Relaxed point defects in Ba4TiBi4 (P-43n)

Each is one defect in a periodic cell, named by the atoms that it adds and removes. Nearby atoms may have rearranged, and its site needn't be the most stable one. Unless it was free, the lattice is the bulk crystal's, which may come from another functional.

One interstitial Ti atom (Ba64Bi64Ti17, charge +2, atomic moments summing to 1.7 μB), relaxed in r2SCAN+rVV10:
145
Lattice="14.4494 14.4494 0 14.4494 0 -14.4494 0 14.4494 -14.4494" pbc="T T T"
Ba 16.507 16.531 -26.816
Ba 20.263 19.735 -26.814
Ba 23.073 23.684 -26.788
Ba 26.765 26.796 -26.784
Ba 16.385 13.051 -23.751
Ba 12.471 15.855 -23.774
Ba 19.568 23.781 -23.767
Ba 23.78 19.603 -23.744
Ba 16.553 20.271 -23.65
Ba 26.792 23.08 -23.645
Bi 16.116 16.554 -23.253
Bi 20.099 20.082 -23.262
Bi 12.788 12.348 -23.234
Bi 23.24 23.257 -23.246
Ba 19.715 16.541 -23.103
Ba 23.637 26.799 -23.06
Ti 14.451 10.831 -21.674
Ti 14.45 18.057 -21.674
Ti 21.662 21.674 -21.674
Ba 19.709 12.348 -20.291
Ba 23.641 16.551 -20.292
Ba 9.187 16.542 -20.248
Ba 19.712 26.806 -20.249
Bi 16.107 12.356 -20.115
Bi 12.789 16.546 -20.095
Bi 23.236 20.092 -20.098
Bi 20.102 23.264 -20.083
Bi 12.887 9.314 -20.024
Bi 16.007 19.582 -20.03
Ba 16.562 8.636 -19.706
Ba 12.343 20.267 -19.703
Ba 26.787 20.262 -19.706
Ba 16.557 23.082 -19.703
Ba 12.514 13.045 -19.593
Ba 16.432 15.861 -19.571
Bi 20.03 16.013 -19.617
Ba 19.563 19.565 -19.581
Ba 23.784 23.746 -19.604
Bi 8.854 12.902 -19.511
Ti 21.675 14.449 -18.088
Ti 7.226 14.449 -17.944
Ba 20.279 9.229 -16.556
Ba 16.582 12.349 -16.564
Bi 20.112 12.817 -16.559
Bi 23.237 16.082 -16.559
Ba 26.767 16.549 -16.564
Ba 23.07 19.67 -16.556
Ba 12.397 16.529 -16.531
Ba 8.633 19.736 -16.532
Ba 20.267 23.614 -16.533
Ba 16.504 26.82 -16.529
Ba 15.821 5.155 -16.427
Ba 13.078 9.295 -16.426
Ba 15.848 19.581 -16.425
Ba 13.051 23.766 -16.426
Bi 5.689 12.856 -16.287
Bi 8.763 16.043 -16.288
Bi 12.343 5.641 -16.099
Bi 9.299 8.779 -16.061
Bi 16.556 8.807 -16.099
Bi 12.329 20.076 -16.082
Bi 16.57 23.271 -16.082
Ba 9.563 12.25 -16.015
Bi 12.959 12.872 -16.042
Bi 16.053 16.043 -16.027
Ba 4.889 16.648 -16.016
Bi 19.574 20.018 -16.018
Ba 23.765 12.482 -15.86
Ba 19.585 16.416 -15.86
Ti 10.837 7.205 -14.453
Ti 18.063 7.244 -14.453
Ti 7.227 14.45 -14.455
Ti 28.836 14.449 -14.449
Ti 14.514 14.45 -14.448
Ti 10.837 21.691 -14.447
Ti 18.063 21.657 -14.446
Ba 19.583 12.482 -13.042
Ba 23.767 16.42 -13.043
Bi 12.851 1.592 -12.869
Bi 9.318 5.574 -12.881
Bi 19.58 8.878 -12.881
Ba 4.888 12.251 -12.886
Bi 1.49 12.874 -12.852
Bi 16.05 12.859 -12.869
Bi 12.961 16.026 -12.851
Ba 9.563 16.649 -12.886
Bi 16.563 5.631 -12.822
Bi 5.156 8.779 -12.84
Bi 12.335 8.82 -12.822
Bi 9.293 20.12 -12.84
Bi 16.548 20.097 -12.803
Bi 12.35 23.253 -12.804
Bi 8.758 12.857 -12.616
Bi 5.695 16.044 -12.617
Ba 13.047 5.128 -12.476
Ba 15.852 9.322 -12.477
Ba 13.074 19.603 -12.476
Ba 15.825 23.747 -12.477
Ba 8.637 9.164 -12.365
Ba 12.394 12.37 -12.369
Bi 23.232 12.816 -12.346
Bi 20.116 16.082 -12.345
Ba 16.584 16.553 -12.336
Ba 20.274 19.669 -12.341
Ti 7.226 14.45 -10.957
Ti 21.675 14.449 -10.814
Bi 5.594 12.902 -9.393
Bi 8.858 15.999 -9.393
Bi 8.87 1.566 -9.287
Ba 9.333 5.118 -9.318
Ba 5.12 9.296 -9.295
Bi 20.029 12.883 -9.287
Ba 16.428 13.045 -9.325
Ba 12.515 15.85 -9.302
Ba 12.347 8.627 -9.201
Ba 16.558 20.267 -9.196
Bi 12.889 5.124 -8.872
Bi 1.568 9.323 -8.88
Bi 16.011 9.326 -8.873
Bi 12.882 19.575 -8.88
Bi 5.66 5.642 -8.797
Bi 8.801 8.817 -8.812
Bi 12.784 12.346 -8.803
Bi 16.111 16.551 -8.785
Ba 9.185 12.358 -8.653
Ba 19.71 16.551 -8.609
Ti 7.238 7.225 -7.224
Ti 14.45 10.842 -7.225
Ti 14.449 18.067 -7.225
Bi 12.792 16.543 -5.666
Bi 1.562 5.135 -5.575
Bi 8.797 5.635 -5.633
Bi 5.663 8.806 -5.648
Bi 12.892 9.318 -5.58
Bi 16.11 12.354 -5.648
Ba 5.116 5.152 -5.155
Bi 8.87 12.886 -5.168
Bi 5.597 1.547 -5.06
Ba 9.336 9.333 -5.131
Ba 12.468 13.039 -5.122
Ba 16.387 15.855 -5.146
Bi 1.493 1.577 -1.595
Bi 5.151 5.67 -1.612
Bi 9.326 8.881 -1.568
Bi 12.847 12.854 -1.577

One Ti vacancy (Ba64Bi64Ti15, charge -4), relaxed in r2SCAN+rVV10:
143
Lattice="14.4494 14.4494 0 14.4494 0 -14.4494 0 14.4494 -14.4494" pbc="T T T"
Ba 19.947 20.021 -27.094
Ba 16.555 16.56 -26.765
Ba 23.077 23.667 -26.773
Ba 26.803 26.786 -26.816
Ba 16.427 13.054 -23.795
Ba 12.48 15.861 -23.765
Ba 23.712 19.579 -23.821
Ba 19.571 23.805 -23.778
Ba 26.787 23.069 -23.668
Ba 16.544 20.277 -23.635
Bi 12.793 12.363 -23.27
Bi 20.113 20.121 -23.279
Bi 16.086 16.527 -23.183
Bi 23.268 23.266 -23.207
Ba 19.704 16.596 -23.114
Ba 23.643 26.807 -23.086
Ti 14.445 10.841 -21.704
Ti 21.673 21.671 -21.669
Ti 14.442 18.057 -21.639
Ba 9.195 16.544 -20.26
Ba 23.647 16.558 -20.267
Ba 19.696 26.774 -20.275
Ba 19.702 12.301 -20.234
Bi 16.084 12.38 -20.164
Bi 12.862 9.327 -20.078
Bi 12.795 16.529 -20.075
Bi 23.267 20.094 -20.091
Bi 20.093 23.231 -20.064
Bi 16.01 19.578 -19.987
Ba 16.546 8.629 -19.712
Ba 12.334 20.274 -19.683
Ba 26.831 20.267 -19.673
Ba 16.543 23.085 -19.729
Bi 8.878 12.854 -19.59
Ba 12.48 13.033 -19.576
Bi 20.03 16.01 -19.602
Ba 19.579 19.565 -19.588
Ba 23.771 23.756 -19.56
Ba 16.426 15.851 -19.549
Ti 7.229 14.418 -18.064
Ti 21.678 14.447 -18.063
Ba 16.554 12.345 -16.579
Bi 20.136 12.763 -16.574
Bi 8.813 16.05 -16.556
Ba 8.621 19.678 -16.567
Ba 16.542 26.817 -16.555
Bi 5.66 12.761 -16.549
Bi 23.27 16.094 -16.549
Ba 12.354 16.559 -16.529
Ba 26.858 16.597 -16.546
Ba 23.105 19.704 -16.548
Ba 20.275 23.63 -16.545
Ba 13.051 9.344 -16.447
Ba 15.846 19.576 -16.408
Ba 13.017 23.775 -16.422
Bi 16.435 8.948 -16.308
Ba 19.95 8.878 -16.244
Ba 16.17 5.428 -16.101
Bi 12.385 5.664 -16.086
Bi 12.368 20.111 -16.09
Bi 16.543 23.242 -16.106
Bi 9.304 8.87 -16.009
Bi 12.857 12.908 -16.035
Bi 16.033 16.057 -16.006
Bi 19.58 20.015 -16.012
Ba 23.739 12.447 -15.853
Ba 19.583 16.393 -15.857
Ba 9.337 12.459 -15.844
Ba 5.129 16.409 -15.85
Ti 10.857 7.226 -14.448
Ti 14.451 14.452 -14.445
Ti 10.815 21.674 -14.447
Ti 18.062 21.676 -14.447
Ba 23.788 16.443 -13.051
Ba 5.134 12.504 -13.04
Ba 19.579 12.488 -13.048
Ba 9.29 16.453 -13.044
Bi 12.859 1.537 -12.856
Bi 9.296 5.59 -12.884
Bi 5.138 8.881 -12.882
Bi 1.584 12.848 -12.886
Bi 16.01 12.843 -12.895
Bi 12.856 16.026 -12.865
Bi 9.278 20.042 -12.888
Bi 12.395 8.784 -12.817
Ba 16.178 9.028 -12.794
Bi 16.535 20.112 -12.793
Bi 12.376 23.236 -12.81
Bi 19.696 9.084 -12.725
Bi 16.428 5.51 -12.588
Ba 13.048 5.101 -12.453
Ba 13.013 19.57 -12.479
Ba 15.854 23.777 -12.494
Ba 12.41 12.299 -12.351
Bi 20.114 16.136 -12.351
Ba 8.662 9.199 -12.341
Bi 8.819 12.808 -12.349
Bi 23.262 12.859 -12.345
Bi 5.69 16.134 -12.327
Ba 16.545 16.536 -12.34
Ba 20.269 19.718 -12.345
Ti 7.229 14.452 -10.832
Ti 21.68 14.484 -10.83
Ba 16.42 13.013 -9.369
Bi 8.883 1.601 -9.308
Ba 9.319 5.146 -9.332
Ba 5.133 9.331 -9.305
Bi 5.58 12.885 -9.297
Bi 20.037 12.939 -9.298
Ba 12.477 15.853 -9.331
Bi 8.885 16.01 -9.304
Ba 12.386 8.627 -9.229
Ba 16.537 20.269 -9.171
Bi 1.564 9.329 -8.913
Bi 15.987 9.354 -8.911
Bi 12.852 19.57 -8.869
Bi 12.859 5.115 -8.823
Bi 5.639 5.663 -8.824
Bi 8.822 8.807 -8.796
Bi 12.788 12.368 -8.781
Bi 16.096 16.527 -8.786
Ba 9.197 12.342 -8.629
Ba 19.698 16.571 -8.623
Ti 7.222 7.227 -7.223
Ti 14.446 10.84 -7.226
Ti 14.444 18.059 -7.221
Bi 8.813 5.635 -5.681
Bi 16.092 12.381 -5.661
Bi 12.791 16.525 -5.667
Bi 5.666 8.774 -5.609
Bi 12.855 9.321 -5.583
Bi 1.533 5.106 -5.54
Bi 5.589 1.508 -5.151
Ba 5.117 5.092 -5.114
Ba 9.265 9.323 -5.071
Bi 8.884 12.894 -5.146
Ba 12.476 13.04 -5.113
Ba 16.421 15.892 -5.075
Bi 5.237 5.363 -1.715
Bi 9.285 8.862 -1.557
Bi 12.853 12.869 -1.576
Bi 1.56 1.612 -1.549
Ti 0.002 -0.002 -0.001

One Ti vacancy (Ba64Bi64Ti15, charge -3, atomic moments summing to 0.6 μB), relaxed in r2SCAN+rVV10:
143
Lattice="14.4494 14.4494 0 14.4494 0 -14.4494 0 14.4494 -14.4494" pbc="T T T"
Ba 20.081 19.862 -27.075
Ba 16.573 16.589 -26.783
Ba 23.033 23.625 -26.774
Ba 26.79 26.807 -26.816
Ba 16.421 13.061 -23.793
Ba 12.483 15.867 -23.769
Ba 23.734 19.564 -23.804
Ba 26.783 23.074 -23.659
Ba 19.545 23.791 -23.724
Ba 16.577 20.307 -23.58
Bi 12.788 12.37 -23.276
Bi 20.127 20.097 -23.278
Bi 16.097 16.546 -23.208
Bi 23.252 23.257 -23.221
Ba 19.707 16.576 -23.105
Ba 23.643 26.792 -23.094
Ti 14.437 10.851 -21.71
Ti 14.447 18.061 -21.655
Ti 21.676 21.659 -21.668
Ba 9.194 16.534 -20.27
Ba 23.646 16.55 -20.264
Ba 19.697 26.769 -20.272
Ba 19.698 12.302 -20.227
Bi 16.078 12.388 -20.17
Bi 12.856 9.333 -20.086
Bi 12.796 16.535 -20.093
Bi 23.27 20.087 -20.091
Bi 20.084 23.218 -20.068
Bi 16.008 19.581 -19.992
Ba 16.532 8.645 -19.716
Ba 12.338 20.274 -19.702
Ba 26.83 20.279 -19.669
Ba 16.53 23.086 -19.719
Bi 8.883 12.841 -19.601
Ba 12.479 13.036 -19.582
Ba 16.419 15.857 -19.562
Bi 20.024 15.999 -19.594
Ba 19.577 19.554 -19.587
Ba 23.772 23.75 -19.57
Ti 7.238 14.403 -18.075
Ti 21.674 14.439 -18.057
Ba 16.553 12.361 -16.595
Bi 20.142 12.748 -16.556
Bi 5.665 12.754 -16.554
Bi 8.822 16.033 -16.568
Ba 8.626 19.656 -16.579
Ba 23.113 19.69 -16.551
Ba 20.276 23.63 -16.551
Ba 16.548 26.827 -16.552
Ba 13.044 9.351 -16.467
Bi 23.273 16.082 -16.55
Ba 12.352 16.56 -16.538
Ba 26.861 16.606 -16.55
Ba 15.845 19.573 -16.414
Ba 13.009 23.789 -16.424
Ba 19.936 8.853 -16.289
Bi 16.432 8.964 -16.286
Ba 16.184 5.444 -16.158
Bi 12.409 5.675 -16.085
Bi 12.363 20.119 -16.098
Bi 16.538 23.247 -16.097
Bi 9.306 8.856 -16.015
Bi 12.856 12.91 -16.032
Bi 16.033 16.052 -16.012
Bi 19.582 20.01 -16.009
Ba 9.333 12.455 -15.851
Ba 5.142 16.376 -15.875
Ba 19.587 16.379 -15.854
Ba 23.747 12.436 -15.85
Ti 10.859 7.222 -14.453
Ti 10.814 21.674 -14.451
Ti 14.456 0.02 -14.45
Ti 14.448 14.456 -14.449
Ti 18.062 21.674 -14.446
Ba 9.306 16.429 -13.061
Ba 23.792 16.409 -13.05
Ba 19.556 12.446 -13.044
Ba 5.136 12.498 -13.049
Bi 12.88 1.579 -12.851
Bi 9.334 5.565 -12.88
Bi 5.136 8.872 -12.876
Bi 1.592 12.882 -12.88
Bi 16.012 12.866 -12.881
Bi 12.861 16.032 -12.864
Bi 9.309 20.017 -12.884
Bi 12.366 8.803 -12.811
Ba 16.038 9.157 -12.781
Bi 16.538 20.114 -12.79
Bi 12.345 23.251 -12.803
Bi 19.566 8.916 -12.713
Bi 16.549 5.648 -12.595
Ba 13.093 5.141 -12.458
Ba 13.018 19.572 -12.474
Ba 15.84 23.794 -12.487
Bi 8.811 12.802 -12.351
Bi 23.23 12.801 -12.357
Bi 20.108 16.093 -12.361
Ba 8.657 9.189 -12.334
Ba 12.389 12.325 -12.34
Bi 5.686 16.11 -12.337
Ba 16.549 16.538 -12.336
Ba 20.285 19.694 -12.344
Ti 7.227 14.443 -10.828
Ti 21.673 14.453 -10.836
Bi 8.883 1.575 -9.326
Ba 9.334 5.135 -9.328
Ba 5.124 9.326 -9.299
Bi 5.576 12.88 -9.296
Bi 20.029 12.91 -9.306
Ba 16.414 13.022 -9.349
Ba 12.48 15.857 -9.326
Bi 8.884 16.001 -9.306
Ba 12.37 8.626 -9.22
Ba 16.541 20.279 -9.16
Bi 1.558 9.334 -8.906
Bi 15.979 9.36 -8.907
Bi 12.861 19.574 -8.863
Bi 12.881 5.128 -8.843
Bi 5.645 5.65 -8.823
Bi 8.817 8.802 -8.792
Bi 12.788 12.371 -8.775
Bi 16.102 16.53 -8.783
Ba 9.196 12.334 -8.623
Ba 19.706 16.557 -8.63
Ti 7.222 7.219 -7.223
Ti 14.442 10.847 -7.217
Ti 14.45 18.06 -7.218
Bi 8.818 5.628 -5.685
Bi 16.092 12.383 -5.655
Bi 12.793 16.526 -5.667
Bi 5.655 8.769 -5.616
Bi 12.849 9.326 -5.581
Bi 1.536 5.113 -5.541
Bi 5.593 1.494 -5.16
Ba 5.126 5.081 -5.114
Ba 9.259 9.321 -5.071
Bi 8.878 12.89 -5.144
Ba 12.47 13.046 -5.106
Ba 16.424 15.896 -5.079
Bi 5.243 5.34 -1.695
Bi 12.859 12.888 -1.567
Bi 1.57 1.632 -1.549
Bi 9.258 8.855 -1.546
